Relaxed structures from a DFT study of O in place of N at the 180° domain wall on (21-30) in wurtzite AlN

They can include metastable forms and reference structures, such as a clean host or a free molecule. Learned potentials proposed many of the starting structures, and made any amorphous part.

The defect with the wall at one place (Al162N161O, charge +1), relaxed in r2SCAN+rVV10:
324
Lattice="14.9181 0 0 0 8.2116 0 -0.0002 2.931 27.5021" pbc="T T T"
N 2.644 0.239 0.376
N 7.618 0.24 0.376
N 12.59 0.239 0.376
Al 4.559 0.251 0.381
Al 9.532 0.251 0.382
Al 14.504 0.251 0.381
N 0.157 1.983 0.716
Al 2.072 1.97 0.717
N 5.13 1.983 0.715
Al 7.046 1.97 0.718
N 10.103 1.983 0.716
Al 12.018 1.97 0.718
N 2.641 5.526 1.398
Al 4.561 5.529 1.405
N 7.614 5.526 1.399
Al 9.534 5.528 1.406
N 12.586 5.525 1.399
Al 14.507 5.528 1.405
N 0.171 7.278 1.714
Al 2.058 7.271 1.702
N 5.144 7.278 1.712
Al 7.031 7.272 1.703
N 10.117 7.278 1.714
Al 12.004 7.272 1.704
N 2.655 2.589 2.39
Al 4.546 2.587 2.383
N 7.628 2.589 2.391
Al 9.519 2.587 2.385
N 12.6 2.588 2.392
Al 14.491 2.587 2.385
N 0.169 4.341 2.732
Al 2.061 4.345 2.721
N 5.142 4.341 2.73
Al 7.034 4.345 2.722
N 10.115 4.341 2.732
Al 12.006 4.345 2.723
N 2.651 7.865 3.403
Al 4.548 7.867 3.404
N 7.624 7.865 3.404
Al 9.521 7.868 3.407
N 12.596 7.865 3.406
Al 14.493 7.867 3.406
N 0.165 1.414 3.746
Al 2.063 1.411 3.741
N 5.138 1.414 3.744
Al 7.036 1.412 3.742
N 10.111 1.414 3.746
Al 12.008 1.412 3.744
N 2.651 4.929 4.422
Al 4.548 4.93 4.42
N 7.624 4.93 4.423
Al 9.521 4.93 4.423
N 12.597 4.929 4.425
Al 14.493 4.929 4.422
N 0.165 6.69 4.761
Al 2.064 6.69 4.753
N 5.138 6.69 4.758
Al 7.037 6.69 4.754
N 10.111 6.69 4.761
Al 12.009 6.69 4.756
N 2.651 1.998 5.438
Al 4.55 1.999 5.432
N 7.624 1.999 5.439
Al 9.522 1.999 5.435
N 12.597 1.998 5.441
Al 14.495 1.998 5.434
N 0.165 3.757 5.78
Al 2.064 3.758 5.77
N 5.138 3.757 5.777
Al 7.036 3.758 5.772
N 10.111 3.758 5.781
Al 12.008 3.758 5.774
Al 4.55 7.277 6.446
Al 14.494 7.276 6.45
N 2.651 7.277 6.453
N 7.624 7.277 6.454
Al 9.521 7.277 6.451
N 12.597 7.276 6.458
N 0.165 0.824 6.796
Al 2.063 0.824 6.785
N 5.137 0.825 6.792
Al 7.035 0.825 6.787
N 10.11 0.825 6.796
Al 12.007 0.824 6.789
N 2.651 4.345 7.471
Al 4.549 4.344 7.463
N 7.623 4.345 7.472
Al 9.52 4.345 7.467
N 12.597 4.344 7.475
Al 14.493 4.343 7.465
N 0.165 6.102 7.815
Al 2.064 6.103 7.799
N 5.136 6.104 7.808
Al 7.034 6.104 7.802
N 10.11 6.105 7.814
Al 12.007 6.104 7.806
N 2.649 1.411 8.486
Al 4.549 1.412 8.477
N 7.622 1.412 8.487
Al 9.519 1.412 8.482
N 12.596 1.411 8.491
Al 14.492 1.411 8.479
N 0.165 3.171 8.829
Al 2.064 3.17 8.814
N 5.135 3.171 8.824
Al 7.034 3.171 8.818
N 10.108 3.172 8.83
Al 12.003 3.17 8.819
N 2.647 6.691 9.503
Al 4.548 6.692 9.492
N 7.62 6.69 9.504
Al 9.517 6.691 9.499
N 12.598 6.69 9.512
Al 14.493 6.692 9.494
N 0.164 8.451 9.848
Al 2.063 8.451 9.83
N 5.132 8.45 9.839
Al 7.032 8.45 9.834
N 10.109 8.451 9.845
Al 12.004 8.451 9.837
N 2.647 3.758 10.517
Al 4.548 3.758 10.508
N 7.617 3.759 10.52
Al 9.515 3.758 10.515
N 12.596 3.758 10.522
Al 14.487 3.756 10.505
Al 2.068 5.515 10.842
N 0.166 5.511 10.874
N 5.126 5.519 10.857
Al 7.028 5.518 10.851
N 10.108 5.519 10.864
Al 12 5.514 10.852
N 2.644 9.038 11.533
Al 4.548 9.036 11.525
N 7.617 9.038 11.534
Al 9.515 9.036 11.53
N 12.6 9.039 11.541
Al 14.493 9.039 11.526
N 0.167 2.598 11.882
Al 2.069 2.585 11.859
N 5.125 2.585 11.872
Al 7.027 2.585 11.867
N 10.108 2.585 11.878
Al 11.999 2.587 11.867
Al 4.551 6.108 12.544
Al 9.505 6.105 12.549
Al 14.479 6.144 12.508
N 2.629 6.103 12.553
N 7.609 6.104 12.552
N 12.612 6.097 12.566
N 0.167 7.86 12.898
Al 2.068 7.874 12.884
N 5.125 7.866 12.886
Al 7.025 7.867 12.882
N 10.108 7.862 12.888
Al 11.998 7.869 12.887
Al 14.479 3.121 13.555
N 2.63 3.174 13.565
Al 4.551 3.166 13.562
N 7.609 3.17 13.565
Al 9.504 3.171 13.563
N 12.612 3.187 13.569
O 0.178 4.932 13.904
Al 2.145 4.929 13.901
N 5.114 4.93 13.905
Al 7.02 4.928 13.9
N 10.098 4.93 13.905
Al 11.977 4.929 13.901
Al 4.548 8.45 14.585
Al 9.511 8.449 14.584
N 2.652 8.457 14.576
N 7.619 8.454 14.577
N 12.603 8.46 14.577
Al 14.487 8.457 14.588
N 0.172 2.011 14.916
Al 2.068 1.994 14.932
N 5.131 1.995 14.917
Al 7.025 1.996 14.924
N 10.111 1.996 14.913
Al 11.995 1.999 14.929
N 2.642 5.515 15.59
Al 4.548 5.524 15.613
N 7.616 5.516 15.593
Al 9.5 5.524 15.607
N 12.619 5.514 15.58
Al 14.473 5.548 15.671
N 0.166 7.267 15.893
Al 2.091 7.275 15.908
N 5.115 7.27 15.913
Al 7.04 7.268 15.905
N 10.099 7.266 15.904
Al 12.009 7.271 15.9
N 2.644 2.596 16.594
Al 4.563 2.609 16.598
N 7.61 2.599 16.591
Al 9.524 2.613 16.591
N 12.593 2.602 16.589
Al 14.501 2.61 16.6
N 0.17 4.342 16.912
Al 2.088 4.325 16.939
N 5.12 4.344 16.934
Al 7.04 4.331 16.932
N 10.103 4.345 16.924
Al 12.009 4.328 16.929
Al 0.264 7.877 17.696
N 2.173 7.863 17.68
Al 5.232 7.876 17.698
N 7.144 7.864 17.68
Al 10.2 7.876 17.69
N 12.12 7.862 17.674
Al 2.75 9.593 18.035
N 4.661 9.608 18.024
Al 7.716 9.594 18.03
N 9.633 9.609 18.017
Al 12.686 9.593 18.029
N 14.607 9.606 18.016
Al 0.261 4.941 18.719
N 2.176 4.938 18.702
Al 5.23 4.942 18.722
N 7.148 4.938 18.702
Al 10.2 4.942 18.715
N 12.124 4.938 18.695
Al 2.762 6.684 19.019
N 4.645 6.691 19.02
Al 7.731 6.685 19.015
N 9.619 6.691 19.015
Al 12.702 6.685 19.013
N 14.591 6.689 19.008
Al 0.272 10.209 19.698
N 2.161 10.212 19.696
Al 5.246 10.211 19.701
N 7.136 10.213 19.696
Al 10.215 10.211 19.696
N 12.108 10.212 19.692
Al 2.758 3.756 20.037
N 4.647 3.753 20.036
Al 7.73 3.758 20.034
N 9.622 3.754 20.032
Al 12.7 3.757 20.031
N 14.593 3.752 20.027
Al 0.268 7.279 20.718
N 2.164 7.277 20.706
Al 5.244 7.28 20.722
N 7.14 7.278 20.707
Al 10.214 7.28 20.718
N 12.112 7.277 20.704
N 9.626 9.038 21.048
N 14.596 9.037 21.046
Al 2.754 9.035 21.058
N 4.652 9.038 21.051
Al 7.728 9.035 21.057
Al 12.698 9.035 21.055
Al 0.267 4.34 21.733
N 2.163 4.341 21.724
Al 5.242 4.342 21.736
N 7.138 4.342 21.725
Al 10.213 4.341 21.733
N 12.111 4.341 21.722
Al 2.752 6.101 22.067
N 4.651 6.101 22.063
Al 7.726 6.102 22.067
N 9.625 6.102 22.061
Al 12.697 6.101 22.065
N 14.596 6.101 22.059
Al 0.265 9.621 22.749
N 2.164 9.622 22.744
N 7.138 9.622 22.745
Al 10.211 9.622 22.75
N 12.11 9.622 22.743
Al 5.239 9.622 22.751
Al 2.754 3.17 23.082
N 4.65 3.171 23.082
Al 7.728 3.171 23.082
N 9.624 3.171 23.081
Al 12.699 3.17 23.081
N 14.596 3.17 23.079
Al 0.267 6.688 23.759
N 2.164 6.686 23.756
Al 5.24 6.688 23.761
N 7.138 6.686 23.757
Al 10.213 6.688 23.76
N 12.111 6.685 23.756
Al 2.755 8.444 24.098
N 4.652 8.446 24.1
Al 7.728 8.444 24.098
N 9.625 8.446 24.099
Al 12.7 8.444 24.097
N 14.597 8.445 24.098
Al 0.268 3.754 24.781
N 2.16 3.759 24.772
Al 5.242 3.755 24.783
N 7.133 3.759 24.773
Al 10.214 3.755 24.782
N 12.106 3.759 24.771
Al 2.756 5.512 25.118
N 4.647 5.511 25.111
Al 7.73 5.513 25.119
N 9.621 5.511 25.111
Al 12.702 5.513 25.118
N 14.593 5.511 25.11
Al 0.271 9.039 25.8
N 2.158 9.033 25.79
Al 5.245 9.04 25.801
N 7.132 9.033 25.79
Al 10.217 9.04 25.801
N 12.104 9.033 25.79
Al 2.741 10.783 26.098
N 4.661 10.785 26.105
Al 7.715 10.783 26.099
N 9.635 10.786 26.105
Al 12.686 10.783 26.098
N 14.606 10.785 26.104
Al 0.256 6.129 26.785
N 2.172 6.117 26.786
Al 5.23 6.13 26.785
N 7.145 6.117 26.787
Al 10.203 6.129 26.786
N 12.118 6.116 26.787
Al 2.743 7.848 27.122
Al 7.717 7.848 27.123
Al 12.688 7.848 27.122
N 4.658 7.86 27.127
N 9.631 7.86 27.128
N 14.603 7.86 27.127
